Relaxed structures from a DFT study of one N2 molecule in hydrogenated amorphous silicon carbide (SiC:H) with 42% H (modelled as Si40C44H60)

They can include metastable forms, forms that only their symmetry keeps from distorting, and reference structures, such as a clean host or a free molecule. Many lattices were held, and may come from another functional. Learned potentials proposed many of the starting structures, and made any amorphous part.

A cell of the film with one added N2 (44 C, 60 H, 2 N and 40 Si atoms), relaxed in r2SCAN+rVV10:
146
Lattice="11.4474 0.0899 0.2457 0.0923 10.924 -0.1013 0.2457 -0.1011 11.2469" pbc="T T T"
C 1.909 2.495 0.188
Si 3.046 0.98 0.271
H 6.264 9.431 0.359
H 2.799 9.493 0.38
C 2.142 10.374 0.421
C 3.362 5.428 0.496
H 5.363 0.549 0.992
C 9.468 5.062 1.007
Si 5.135 5.896 0.973
C 8.596 8.099 0.97
Si 10.452 8.682 0.979
C 10.569 2.069 1.054
H 7.333 2.755 1.052
H 10.474 5.456 1.208
H 4.864 7.324 1.22
H 11.265 7.504 1.392
Si 9.524 0.565 1.529
C 4.475 0.95 1.498
H 2.876 5.418 1.485
Si 0.724 2.502 1.7
H 5.321 3.699 1.808
H 4.741 1.916 1.93
H 9.011 4.867 1.992
Si 1.195 10.366 2.021
H 7.055 10.01 2.148
H 1.926 8.049 2.231
C 10.774 10.126 2.152
H 4.253 0.267 2.327
C 5.556 4.64 2.33
H 7.225 1.084 2.379
H 0.677 3.835 2.361
H 6.643 4.611 2.486
H 5.419 8.134 2.629
Si 7.683 8.774 2.648
C 8.226 1.159 2.817
H 6.427 6.723 2.81
H 3.161 9.15 2.833
C 1.295 1.156 2.873
H 8.449 2.228 2.918
C 2.085 8.933 2.865
H 2.352 1.363 3.082
C 6.245 7.721 3.212
H 10.681 7.91 3.514
H 8.585 6.204 3.626
H 3.323 5.155 3.746
H 0.787 1.234 3.838
Si 10.411 9.329 3.834
H 1.839 8.657 3.888
H 4.366 2.07 3.979
Si 4.682 4.578 3.988
H 7.847 3.567 4.053
H 10.56 4.397 4.121
H 0.753 6.877 4.056
C 8.614 9.414 4.188
Si 8.244 0.452 4.57
H 10.528 1.525 4.578
H 5.197 9.858 4.595
C 4.534 2.842 4.736
C 8.711 6.291 4.714
Si 5.542 7.412 4.928
N 3.12 10.892 4.897
C 0.379 6.545 5.024
H 4.132 7.903 5.013
C 7.673 3.543 5.135
H 0.831 9.949 5.081
Si 10.408 5.461 5.165
C 5.556 5.605 5.282
C 9.802 1.392 5.385
H 1.919 2.339 5.421
H 1.169 5.973 5.514
Si 8.402 7.985 5.47
C 11.271 9.676 5.504
Si 7.377 5.305 5.596
Si 6.129 2.554 5.667
C 6.722 0.762 5.778
H 2.677 5.258 5.798
N 2.629 10.466 5.803
Si 5.894 10.006 5.903
Si 3.159 2.826 6.078
Si 9.182 3.038 6.124
C 6.662 8.236 6.17
H 8.184 9.989 6.275
Si 11.317 8.031 6.439
Si 10.277 0.048 6.625
C 3.049 4.603 6.588
C 10.236 4.579 6.821
Si 4.809 5.039 6.934
C 9.551 7.758 6.978
C 8.713 10.426 7.107
H 0.834 2.786 7.317
C 5.735 3.409 7.35
H 4.274 8.964 7.356
C 4.847 9.893 7.428
Si 7.521 0.944 7.487
H 2.445 4.74 7.484
C 7.599 5.69 7.477
H 1.655 6.932 7.5
H 4.138 10.697 7.589
C 8.459 2.548 7.695
C 0.929 7.723 7.724
H 2.87 0.968 7.844
C 3.379 1.931 7.775
Si 9.351 6.064 7.794
Si 6.577 7.286 7.867
H 1.525 8.626 7.92
H 4.016 7.091 8.041
Si 11.433 3.941 8.142
H 0.389 0.658 8.244
Si 7.292 3.967 8.165
C 4.908 6.466 8.173
Si 8.869 8.999 8.207
H 0.815 4.992 8.331
C 10.801 0.424 8.382
H 2.736 2.59 8.384
Si 5.07 2.219 8.646
Si 9.674 1.861 8.9
C 6.441 0.825 9.026
Si 5.899 9.969 8.974
H 2.064 10.141 8.961
C 7.273 8.618 9.135
H 4.846 6.069 9.195
H 2.669 4.265 9.49
C 9.901 6.345 9.643
Si 11.559 7.42 9.632
Si 10.182 10.108 9.649
C 10.825 3.06 9.764
H 10.396 5.39 9.89
H 1.08 6.485 10.149
H 4.983 9.688 10.108
H 3.848 0.738 10.15
H 6.593 6.388 10.225
Si 1.278 10.286 10.217
Si 7.946 1.186 10.263
C 5.017 3.12 10.31
Si 6.768 3.967 10.388
Si 0.541 1.752 10.528
C 11.399 9.05 10.545
Si 3.295 3.787 10.751
H 5.213 2.312 11.027
Si 7.846 9.097 11.006
C 8.926 10.692 11.029
C 6.893 5.729 11.051
H 3.149 6.171 11.21
C 7.94 2.781 11.267
Si 8.75 6.294 11.33
Si 9.792 3.296 11.407

A cell of the film with one added N2 (44 C, 60 H, 2 N and 40 Si atoms), relaxed in r2SCAN+rVV10:
146
Lattice="11.5108 0.0147 0.3365 0.017 11.3964 0.351 0.337 0.3487 11.2962" pbc="T T T"
C 2.831 0.765 0.3
H 0.669 6.462 0.28
H 7.408 1.24 0.361
Si 1.076 1.441 0.461
H 10.332 3.753 0.483
H 2.821 4.26 0.506
H 6.621 8.038 0.52
C 3.816 3.806 0.579
H 8.893 6.191 0.601
C 8.01 0.489 0.922
C 11.121 0.299 1.015
Si 10.341 8.059 0.968
H 5.345 10.14 1.103
Si 9.593 1.458 1.25
H 6.858 5.388 1.462
C 9.416 6.554 1.496
H 4.073 3.714 1.638
H 10.157 5.779 1.743
Si 1.686 8.903 1.706
C 1.003 2.499 2.019
H 1.712 3.335 2.055
C 5.245 10.502 2.133
H 1.914 5.697 2.225
Si 6.716 0.157 2.288
H 4.717 6.681 2.282
Si 3.564 11.418 2.259
H 6.705 8.449 2.374
C 11.236 8.885 2.441
H 6.196 1.547 2.496
H 11.517 2.945 2.501
H 7.774 4.272 2.452
C 7.161 5.183 2.497
H 9.617 1.949 2.659
Si 2.323 7.039 2.714
H 8.29 8.986 2.785
Si 8.288 6.633 2.942
C 2.762 9.856 2.93
Si 11.02 10.662 2.878
H 3.77 2.249 3.097
H 6.259 4.952 3.057
C 4.193 7.189 3.107
C 7.48 8.316 3.136
Si 4.431 9.107 3.211
C 3.344 1.256 3.282
H 9.64 10.826 3.384
Si 1.495 1.455 3.555
H 11.433 4.984 3.807
C 0.643 11.155 4.025
H 3.833 0.863 4.181
C 1.243 7.719 4.194
Si 10.884 8.082 4.211
H 4.127 4.789 4.304
H 1.906 5.064 4.313
C 7.294 11.016 4.363
C 9.397 6.643 4.454
Si 1.811 9.682 4.5
H 8.329 11.33 4.502
H 6.67 0.236 4.694
H 0.655 3.421 4.655
H 8.587 3.703 4.734
Si 4.527 6.181 4.695
Si 6.931 9.206 4.726
Si 10.483 5.246 4.929
C 5.083 9.256 4.949
H 10.053 2.76 4.999
H 6.471 4.769 4.968
H 9.794 0.423 5.084
C 1.247 2.599 5.07
H 2.246 3.039 5.212
Si 1.613 6.204 5.207
C 9.53 3.673 5.297
C 6.286 5.765 5.388
H 4.816 8.29 5.409
H 4.53 0.344 5.818
Si 8 6.577 5.804
C 10.603 9.154 5.778
Si 11.016 11.03 5.769
C 3.214 6.602 6.075
C 7.58 8.316 6.276
H 5.979 5.537 6.423
C 11.502 5.921 6.41
C 2.531 9.809 6.398
Si 4.41 10.268 6.361
H 8.276 11.473 6.531
Si 0.606 2.123 6.785
H 3.442 5.865 6.862
Si 9.086 9.147 6.902
Si 11.413 7.784 6.995
Si 2.343 8.037 7.016
C 11.556 0.338 7.068
Si 9.207 3.772 7.127
C 8.466 5.528 7.37
C 8.489 10.895 7.433
H 5.402 7.151 7.53
H 8.17 2.796 7.561
Si 0.286 4.91 7.618
H 1.741 4.596 7.731
H 7.452 5.237 7.689
Si 6.4 8.227 7.734
H 3.801 0.406 7.93
C 5.511 9.859 7.871
Si 1.543 10.772 7.861
H 6.406 1.052 7.952
C 10.824 3.338 8.015
C 10.023 8.078 8.233
H 4.52 2.876 8.435
Si 6.9 11.04 8.432
Si 9.99 11.394 8.424
C 2.857 0.299 8.48
Si 2.188 2.054 8.588
Si 8.897 6.714 8.768
C 2.739 7.783 8.825
H 4.875 9.825 8.768
H 2.581 6.71 9.01
H 3.806 7.965 9.004
C 3.688 3.051 9.129
H 3.496 4.132 9.148
H 11.529 5.772 9.141
C 7.347 7.65 9.281
C 0.662 10.048 9.417
N 6.742 3.882 9.5
Si 10.429 9.427 9.45
C 9.943 0.884 9.68
Si 10.699 2.605 9.78
H 6.65 6.945 9.761
C 0.928 2.023 9.935
H 9.388 5.947 9.946
Si 1.709 8.69 10.102
C 7.258 10.65 10.207
N 7.048 4.508 10.369
H 11.508 6.977 10.491
H 4.814 11.026 10.465
Si 7.725 8.892 10.643
Si 3.362 11.186 10.608
H 6.402 11.02 10.773
Si 11.606 11.693 10.778
H 5.598 2.017 10.895
Si 4.203 2.549 10.902
C 0.523 7.548 10.921
C 9.516 9.398 11.114
Si 8.807 11.222 11.057
H 9.005 3.747 11.32
C 2.792 9.545 11.314
C 10.012 3.322 11.373
H 4.854 4.867 11.427
H 3.723 8.968 11.476

A cell of the film with one added N2 (44 C, 60 H, 2 N and 40 Si atoms), relaxed in r2SCAN+rVV10:
146
Lattice="11.5108 0.0147 0.3365 0.017 11.3964 0.351 0.337 0.3487 11.2962" pbc="T T T"
C 2.862 0.758 0.267
H 0.629 6.483 0.258
H 7.386 1.25 0.387
Si 1.102 1.459 0.426
H 10.191 3.824 0.445
H 6.61 8.078 0.53
H 8.886 6.202 0.611
C 4.69 3.307 0.718
C 8.002 0.499 0.931
C 11.127 0.331 1.002
Si 10.311 8.086 0.963
H 5.35 10.146 1.11
Si 9.585 1.486 1.236
H 3.95 3.885 1.277
H 5.307 2.765 1.442
H 6.868 5.398 1.443
C 9.4 6.577 1.506
Si 1.65 8.915 1.7
H 10.156 5.816 1.754
C 1.052 2.534 1.971
H 1.803 3.338 1.989
H 0.075 3.015 2.092
C 5.244 10.511 2.139
H 1.894 5.707 2.235
Si 3.561 11.428 2.244
Si 6.73 0.138 2.312
H 4.704 6.698 2.302
H 6.655 8.421 2.388
C 11.206 8.91 2.437
H 7.748 4.271 2.456
C 7.146 5.189 2.486
H 6.233 1.521 2.582
H 9.629 1.997 2.638
Si 2.295 7.056 2.719
H 8.236 8.987 2.773
Si 8.267 6.638 2.948
C 2.743 9.871 2.912
Si 11.006 10.693 2.863
H 6.226 4.969 3.022
H 3.766 2.261 3.079
C 4.164 7.204 3.116
C 7.441 8.307 3.141
Si 4.41 9.12 3.211
C 3.338 1.269 3.266
H 9.626 10.872 3.36
Si 1.491 1.485 3.531
H 11.387 4.974 3.818
C 0.625 11.187 4.01
H 3.825 0.873 4.165
C 1.214 7.745 4.191
Si 10.855 8.105 4.208
H 4.09 4.806 4.311
H 1.87 5.088 4.312
C 7.303 10.987 4.379
C 9.364 6.651 4.466
Si 1.792 9.716 4.483
H 8.346 11.274 4.514
H 0.611 3.432 4.627
H 6.696 0.224 4.708
Si 4.493 6.197 4.703
Si 6.904 9.192 4.736
H 8.538 3.721 4.76
H 6.438 4.785 4.946
Si 10.445 5.254 4.943
C 5.057 9.267 4.949
C 1.223 2.627 5.045
H 10 2.771 5.025
H 9.775 0.456 5.075
H 2.212 3.091 5.179
Si 1.58 6.227 5.206
C 9.479 3.686 5.325
C 6.254 5.771 5.39
H 4.774 8.307 5.411
H 4.527 0.362 5.811
Si 7.965 6.579 5.822
C 10.569 9.183 5.767
Si 10.996 11.06 5.758
C 3.18 6.63 6.073
C 7.551 8.317 6.288
H 5.947 5.518 6.419
C 11.469 5.945 6.409
C 2.507 9.848 6.378
Si 4.393 10.287 6.355
H 8.254 11.493 6.523
Si 0.593 2.153 6.769
H 3.405 5.908 6.873
Si 9.057 9.165 6.898
Si 11.381 7.811 6.981
Si 2.298 8.079 6.984
C 11.537 0.37 7.057
Si 9.171 3.789 7.157
C 8.427 5.539 7.399
C 8.467 10.914 7.425
H 8.135 2.827 7.636
Si 0.262 4.936 7.614
H 5.377 7.152 7.55
H 1.719 4.629 7.712
Si 6.372 8.232 7.747
H 7.42 5.246 7.753
Si 1.527 10.809 7.848
H 3.799 0.426 7.918
H 6.375 1.062 7.918
C 5.488 9.869 7.866
C 10.809 3.359 8.009
C 10 8.098 8.228
Si 6.877 11.056 8.42
Si 9.97 11.419 8.413
C 2.853 0.337 8.47
H 4.365 3.405 8.521
Si 2.18 2.094 8.581
Si 8.876 6.737 8.779
C 2.685 7.826 8.784
H 4.855 9.846 8.765
H 2.535 6.749 8.943
H 3.752 8.007 8.956
H 11.508 5.792 9.142
C 3.556 3.21 9.239
C 7.328 7.666 9.292
Si 10.406 9.453 9.438
C 0.64 10.08 9.399
H 3.1 4.175 9.497
C 9.925 0.903 9.672
Si 10.684 2.622 9.768
H 6.651 6.945 9.774
C 0.914 2.033 9.915
H 9.36 5.972 9.962
Si 1.661 8.705 10.08
C 7.236 10.677 10.199
H 5.543 1.697 10.306
H 4.773 10.887 10.448
H 11.445 6.994 10.487
Si 7.701 8.918 10.642
Si 3.341 11.164 10.591
Si 4.334 2.426 10.791
H 6.376 11.047 10.76
Si 11.59 11.713 10.766
C 0.476 7.567 10.902
Si 8.786 11.246 11.049
N 3.579 6.148 11.132
N 4.565 6.665 11.128
C 9.495 9.425 11.103
H 8.907 3.683 11.22
C 9.944 3.338 11.333
C 2.731 9.548 11.305
H 5.687 4.355 11.49
H 3.67 8.991 11.475

A cell of the film with one added N2 (44 C, 60 H, 2 N and 40 Si atoms), relaxed in r2SCAN+rVV10:
146
Lattice="11.5108 0.0147 0.3365 0.017 11.3964 0.351 0.337 0.3487 11.2962" pbc="T T T"
C 2.859 0.793 0.246
H 0.67 6.475 0.234
H 7.401 1.231 0.325
Si 1.092 1.467 0.404
H 6.625 8.039 0.495
C 4.172 3.732 0.572
H 8.934 6.184 0.57
H 3.243 4.299 0.7
C 8.009 0.486 0.887
Si 10.341 8.075 0.929
C 11.128 0.328 0.971
H 5.339 10.152 1.064
Si 9.582 1.478 1.198
H 6.957 5.338 1.361
C 9.434 6.565 1.47
H 4.598 3.532 1.56
H 10.187 5.807 1.736
Si 1.672 8.928 1.662
C 1.029 2.529 1.958
H 1.766 3.344 1.99
C 5.24 10.514 2.095
H 1.898 5.717 2.164
H 4.695 6.697 2.227
Si 3.563 11.437 2.215
Si 6.716 0.159 2.253
H 6.69 8.454 2.34
H 11.555 3.006 2.427
C 7.161 5.189 2.43
C 11.223 8.911 2.4
H 6.199 1.551 2.463
H 7.739 4.256 2.498
H 9.618 1.988 2.601
Si 2.304 7.058 2.663
H 8.275 8.995 2.741
Si 11.013 10.69 2.834
H 6.203 5.026 2.916
Si 8.283 6.642 2.898
C 2.752 9.877 2.887
H 3.764 2.264 3.066
C 4.173 7.207 3.051
C 7.47 8.321 3.096
C 3.337 1.27 3.242
Si 4.419 9.12 3.167
H 9.632 10.863 3.335
Si 1.488 1.477 3.506
H 11.394 4.968 3.775
C 0.633 11.177 3.983
H 3.816 0.861 4.14
C 1.228 7.732 4.147
H 4.116 4.819 4.243
Si 10.871 8.098 4.171
H 1.882 5.078 4.256
C 7.285 11.014 4.327
C 9.379 6.652 4.42
Si 1.799 9.698 4.456
H 8.318 11.331 4.475
H 0.608 3.424 4.599
Si 4.509 6.21 4.642
H 6.656 0.227 4.658
H 8.542 3.713 4.722
Si 6.922 9.206 4.689
H 6.489 4.858 4.805
Si 10.453 5.247 4.901
C 5.073 9.249 4.906
H 9.781 0.434 5.047
C 1.221 2.621 5.017
H 10.005 2.765 4.981
H 2.209 3.085 5.154
Si 1.594 6.213 5.158
C 9.486 3.681 5.282
C 6.278 5.804 5.309
H 4.814 8.279 5.36
N 6.01 2.607 5.462
C 10.591 9.168 5.74
Si 11.007 11.046 5.729
H 4.502 0.313 5.762
Si 7.981 6.594 5.772
N 4.979 2.728 5.863
C 3.195 6.61 6.026
C 7.57 8.33 6.246
H 5.977 5.477 6.318
Si 4.396 10.249 6.32
C 11.483 5.929 6.366
C 2.515 9.811 6.358
H 8.261 11.488 6.497
Si 0.594 2.141 6.737
H 3.428 5.868 6.807
Si 9.076 9.16 6.868
C 11.549 0.354 7.027
Si 11.396 7.79 6.955
Si 2.323 8.041 6.975
Si 9.175 3.783 7.113
C 8.429 5.537 7.346
C 8.477 10.909 7.398
H 5.404 7.137 7.482
H 8.136 2.825 7.595
Si 0.269 4.922 7.575
H 1.724 4.612 7.681
H 7.419 5.246 7.692
Si 6.388 8.223 7.702
C 5.497 9.854 7.835
Si 1.539 10.791 7.817
H 3.801 0.43 7.875
H 6.385 1.044 7.938
C 10.808 3.349 7.972
C 10.009 8.081 8.196
C 2.858 0.331 8.43
H 4.452 3.158 8.418
Si 6.888 11.036 8.4
Si 9.984 11.403 8.383
Si 2.183 2.086 8.538
Si 8.88 6.719 8.738
H 4.861 9.825 8.73
C 2.73 7.792 8.782
H 2.571 6.72 8.973
H 3.798 7.973 8.953
C 3.619 3.149 9.132
H 11.511 5.783 9.099
H 3.291 4.189 9.266
C 7.331 7.647 9.253
Si 10.425 9.435 9.407
C 0.66 10.063 9.371
C 9.939 0.887 9.641
Si 10.687 2.613 9.732
H 6.645 6.926 9.729
C 0.921 2.038 9.884
H 9.361 5.945 9.917
Si 1.706 8.706 10.058
C 7.252 10.648 10.174
H 4.809 11.007 10.409
H 11.503 6.996 10.45
H 5.629 1.949 10.618
Si 7.718 8.892 10.611
Si 3.364 11.205 10.558
H 6.397 11.022 10.739
Si 11.605 11.708 10.736
Si 4.271 2.545 10.821
C 0.521 7.565 10.88
Si 8.803 11.224 11.018
C 9.513 9.401 11.071
H 8.903 3.669 11.181
C 9.942 3.328 11.295
H 5.214 4.73 11.332
C 2.781 9.57 11.27
H 3.713 8.998 11.441
H 10.522 4.165 11.703

A cell of the film with one added N2 (44 C, 60 H, 2 N and 40 Si atoms), relaxed in r2SCAN+rVV10:
146
Lattice="11.5108 0.0147 0.3365 0.017 11.3964 0.351 0.337 0.3487 11.2962" pbc="T T T"
H 0.658 6.455 0.336
C 2.817 0.757 0.356
H 7.397 1.236 0.417
Si 1.062 1.433 0.518
H 10.319 3.747 0.538
C 3.771 3.804 0.634
H 2.77 4.243 0.559
H 6.609 8.031 0.574
H 8.885 6.185 0.651
C 7.997 0.483 0.977
Si 10.331 8.053 1.022
C 11.108 0.29 1.072
H 5.332 10.135 1.157
Si 9.58 1.451 1.307
H 6.844 5.393 1.503
C 9.406 6.548 1.547
H 4.025 3.712 1.694
H 10.146 5.772 1.797
Si 1.675 8.895 1.762
C 0.986 2.489 2.077
H 1.691 3.329 2.115
C 5.233 10.496 2.188
Si 6.703 0.152 2.342
H 1.901 5.689 2.28
H 4.706 6.674 2.336
Si 3.551 11.411 2.315
H 6.697 8.448 2.427
H 7.762 4.269 2.482
C 7.148 5.179 2.537
C 11.225 8.877 2.495
H 6.182 1.542 2.551
H 11.499 2.932 2.559
H 9.602 1.941 2.716
Si 2.312 7.031 2.769
H 8.282 8.98 2.842
Si 11.008 10.653 2.934
Si 8.277 6.627 2.991
C 2.75 9.848 2.986
H 6.247 4.942 3.095
H 3.756 2.242 3.152
C 4.182 7.181 3.162
C 7.47 8.311 3.19
C 3.33 1.249 3.338
Si 4.42 9.1 3.266
H 9.628 10.815 3.441
Si 1.481 1.447 3.612
H 11.415 4.963 3.867
C 0.631 11.146 4.082
H 3.82 0.857 4.237
C 1.232 7.71 4.249
Si 10.874 8.072 4.265
H 4.118 4.781 4.359
H 1.893 5.054 4.367
C 7.281 11.011 4.418
C 9.387 6.636 4.503
Si 1.799 9.673 4.555
H 8.316 11.326 4.556
H 6.657 0.23 4.749
H 0.637 3.41 4.71
Si 4.517 6.173 4.75
H 8.564 3.696 4.797
Si 6.92 9.201 4.78
H 6.466 4.767 5.008
Si 10.466 5.235 4.987
C 5.072 9.249 5.003
H 9.782 0.412 5.14
C 1.231 2.591 5.126
H 10.029 2.749 5.061
H 2.229 3.034 5.268
Si 1.601 6.194 5.262
C 9.507 3.663 5.36
C 6.28 5.759 5.437
H 4.806 8.283 5.463
C 10.59 9.143 5.833
Si 11.004 11.02 5.826
H 4.517 0.337 5.873
Si 7.992 6.575 5.853
C 3.203 6.593 6.13
C 7.569 8.311 6.329
Si 4.398 10.26 6.415
H 5.975 5.521 6.47
C 11.489 5.912 6.465
C 2.518 9.8 6.453
H 8.264 11.465 6.586
Si 0.591 2.115 6.841
H 3.432 5.856 6.917
Si 9.075 9.14 6.959
C 11.544 0.33 7.124
Si 11.402 7.775 7.05
Si 2.331 8.028 7.071
Si 9.19 3.772 7.19
C 8.465 5.534 7.415
C 8.477 10.888 7.489
H 8.14 2.817 7.649
H 5.394 7.14 7.584
Si 0.272 4.903 7.674
H 7.448 5.247 7.725
H 1.726 4.59 7.792
Si 6.389 8.219 7.788
C 5.498 9.851 7.925
Si 1.53 10.763 7.916
H 3.787 0.4 7.985
H 6.393 1.044 8.008
C 10.809 3.331 8.072
C 10.014 8.071 8.291
C 2.843 0.291 8.536
H 4.5 2.852 8.486
Si 6.888 11.031 8.487
Si 9.978 11.387 8.48
Si 2.172 2.045 8.645
Si 8.884 6.709 8.821
H 4.864 9.816 8.822
C 2.729 7.776 8.88
H 2.571 6.702 9.067
H 3.796 7.959 9.058
C 3.674 3.039 9.182
H 3.49 4.121 9.19
H 11.508 5.764 9.197
C 7.335 7.644 9.335
N 6.521 4.207 9.42
Si 10.418 9.421 9.506
C 0.651 10.041 9.473
C 9.931 0.876 9.736
Si 10.685 2.598 9.838
H 6.638 6.94 9.815
C 0.914 2.015 9.992
H 9.358 5.93 10
Si 1.699 8.683 10.157
C 7.246 10.643 10.262
N 6.976 4.261 10.434
H 11.498 6.97 10.546
H 4.802 11.022 10.52
Si 7.713 8.886 10.698
Si 3.35 11.179 10.664
H 6.389 11.012 10.828
Si 11.594 11.685 10.835
H 5.584 2.03 10.957
Si 4.183 2.546 10.96
C 0.512 7.541 10.975
Si 8.794 11.216 11.113
C 9.504 9.392 11.169
C 10 3.314 11.43
H 8.991 3.732 11.374
C 2.781 9.537 11.369
H 4.8 4.877 11.488
H 3.713 8.961 11.531

A cell of the film with one added N2 (44 C, 60 H, 2 N and 40 Si atoms), relaxed in r2SCAN+rVV10:
146
Lattice="11.2553 -0.079 0.1815 -0.0796 11.4437 -0.0946 0.1815 -0.0948 11.2771" pbc="T T T"
Si 0.401 6.78 0.039
C 0.789 2.993 0.053
H 6.093 7.761 0.106
C 2.008 5.891 0.341
C 6.624 2.821 0.373
C 1.692 0.093 0.609
H 9.587 5.566 0.575
H 1.78 8.851 0.685
H 3.254 3.562 0.884
Si 7.899 1.585 1.006
Si 1.912 4.179 0.988
H 2.713 6.459 0.956
H 4.342 10.023 1.006
C 9.37 2.811 1.089
H 4.455 1.688 1.212
H 6.394 3.51 1.201
Si 8.839 7.984 1.163
Si 11.015 11.254 1.205
H 7.611 5.79 1.316
Si 11.006 2.045 1.567
C 10.702 7.645 1.555
C 8.037 9.681 1.626
H 8.988 3.67 1.655
H -0.032 8.62 1.718
H 6.973 9.426 1.759
C 7.838 6.621 1.999
C 4.192 1.416 2.236
Si 2.374 0.743 2.261
H 6.88 6.999 2.364
H 10.685 6.965 2.42
H 5.403 10.374 2.515
C 7.406 0.958 2.774
C 0.871 1.862 2.828
H 4.024 4.192 2.773
C 1.476 4.635 2.782
H 0.425 4.977 2.758
H 8.373 6.208 2.863
N 4.269 7.769 2.904
Si 5.547 0.346 3.044
C 10.438 10.803 2.988
Si 8.498 10.889 3.036
H 2.073 5.511 3.057
Si 4.296 2.889 3.427
H 8.564 3.415 3.539
N 3.494 7.864 3.697
H 9.667 8.155 3.827
H 2.112 10.079 3.789
C 2.02 11.169 3.765
Si 1.439 3.182 3.923
Si 0.368 0.514 4.007
Si 7.547 2.418 3.954
Si 10.152 9.461 4.34
C 5.868 3.121 4.359
H 6.077 5.89 4.357
H 6.979 8.207 4.63
C 2.997 2.464 4.706
C 5.031 0.324 4.874
C 8.637 10.402 4.873
Si 3.156 0.584 5.125
H 9.794 4.697 5.113
H 3.29 5.428 5.136
H 5.216 10.781 5.164
Si 5.734 4.76 5.26
H 0.876 8.582 5.368
Si 5.861 1.793 5.723
C 7.808 1.86 5.729
Si 7.615 9.075 5.663
Si 0.094 3.091 5.752
H 10.223 6.646 5.802
C 11.2 9.012 5.836
C 10.966 1.082 5.931
C 3.949 4.98 5.893
Si 9.102 0.492 6.1
C 9.887 4.167 6.067
H 0.222 9.993 6.209
Si 3.24 3.289 6.335
H 4.413 8.308 6.549
Si 8.276 3.454 6.649
H 6.228 10.958 6.648
H 4.006 5.704 6.711
C 6.815 4.748 6.802
H 10.157 4.924 6.811
Si 10.21 7.707 6.839
C 6.563 9.95 6.837
C 2.572 0.261 6.945
H 2.507 8.988 6.914
C 1.472 3.081 7.102
C 8.408 8.102 7.138
C 4.785 2.365 7.175
Si 1.028 1.225 7.277
H 2.803 7.143 7.513
Si 5.243 8.993 7.572
Si 7.302 6.495 7.734
H 0.181 6.101 7.849
C 8.771 0.044 7.896
Si 2.632 10.096 7.877
H 8.658 2.941 7.989
H 1.252 3.619 8.034
Si 3.977 0.874 8.065
Si 5.783 3.693 8.094
Si 7.874 9.848 8.121
H 7.923 0.689 8.192
H 2.37 5.737 8.418
C 10.974 6.957 8.403
H 10.478 9.78 8.438
C 4.397 10.487 8.409
H 9.585 0.338 8.548
C 2.725 6.774 8.543
C 5.923 7.525 8.638
H 8.399 4.481 8.732
H 6.76 2.912 8.892
C 0.498 0.856 9.066
C 8.204 5.502 9.054
H 3.019 2.672 9.179
Si 4.465 6.535 9.31
Si 1.198 7.697 9.256
H 10.842 1.356 9.44
C 4.816 4.697 9.35
C 1.595 9.557 9.377
H 3.843 4.224 9.506
Si 11.261 10.451 9.509
C 3.307 1.707 9.62
H 10.155 3.071 9.583
Si 9.682 6.352 9.692
C 7.168 9.952 9.928
H 7.571 5.421 9.952
Si 5.358 10.59 10.016
H 9.286 8.611 10.086
Si 7.008 8.115 10.174
H 4.114 1.95 10.316
H 5.347 4.522 10.298
H 5.567 0.565 10.495
Si 1.708 1.371 10.499
C 8.812 7.743 10.541
H 2.622 5.751 10.621
H 4.373 6.905 10.734
H 7.295 3.309 10.864
Si 10.585 3.522 10.934
C 10.498 5.356 11.037
H 4.474 8.615 11.141
Si 2.437 9.859 11.078
C 10.27 10.351 11.077
H 5.869 2.351 11.245
C 4.29 9.692 11.237
H 10.422 9.289 11.293
Si 8.381 10.657 11.296
